Relaxed crystal structures

KBH4 (Fm-3m), relaxed in r2SCAN:
{"group": "Fm-3m", "cell": {"a": 8.529}, "sites": [["K", "4a", 0, 0, 0], ["K", "4b", 0.5, 0.5, 0.5], ["B", "8c", 0.25, 0.25, 0.25], ["H", "32f", 0.1677, 0.1677, 0.1677]]}

KNaPd2H6 (Fm-3m), relaxed in r2SCAN:
{"group": "Fm-3m", "cell": {"a": 7.356}, "sites": [["K", "4a", 0, 0, 0], ["Na", "4b", 0.5, 0.5, 0.5], ["Pd", "8c", 0.25, 0.25, 0.25], ["H", "24d", 0, 0.25, 0.25]]}

KCaPd2H6 (Fm-3m), relaxed in r2SCAN:
{"group": "Fm-3m", "cell": {"a": 7.46}, "sites": [["K", "4a", 0, 0, 0], ["Ca", "4b", 0.5, 0.5, 0.5], ["Pd", "8c", 0.25, 0.25, 0.25], ["H", "24d", 0, 0.25, 0.25]]}

KYbPd2H6 (Fm-3m), relaxed in r2SCAN:
{"group": "Fm-3m", "cell": {"a": 7.449}, "sites": [["K", "4a", 0, 0, 0], ["Yb", "4b", 0.5, 0.5, 0.5], ["Pd", "8c", 0.25, 0.25, 0.25], ["H", "24d", 0, 0.25, 0.25]]}

KMgPd2H6 (Fm-3m), relaxed in r2SCAN:
{"group": "Fm-3m", "cell": {"a": 7.313}, "sites": [["K", "4a", 0, 0, 0], ["Mg", "4b", 0.5, 0.5, 0.5], ["Pd", "8c", 0.25, 0.25, 0.25], ["H", "24d", 0, 0.25, 0.25]]}

KCaPd2H6 (Fm-3m), relaxed in PBEsol:
{"group": "Fm-3m", "cell": {"a": 7.412}, "sites": [["K", "4a", 0, 0, 0], ["Ca", "4b", 0.5, 0.5, 0.5], ["Pd", "8c", 0.25, 0.25, 0.25], ["H", "24d", 0, 0.25, 0.25]]}

K2LiCoH6 (Fm-3m), relaxed in PBEsol:
{"group": "Fm-3m", "cell": {"a": 7.589}, "sites": [["K", "8c", 0.25, 0.25, 0.25], ["Co", "4a", 0, 0, 0], ["Li", "4b", 0.5, 0.5, 0.5], ["H", "24e", 0.2072, 0, 0]]}
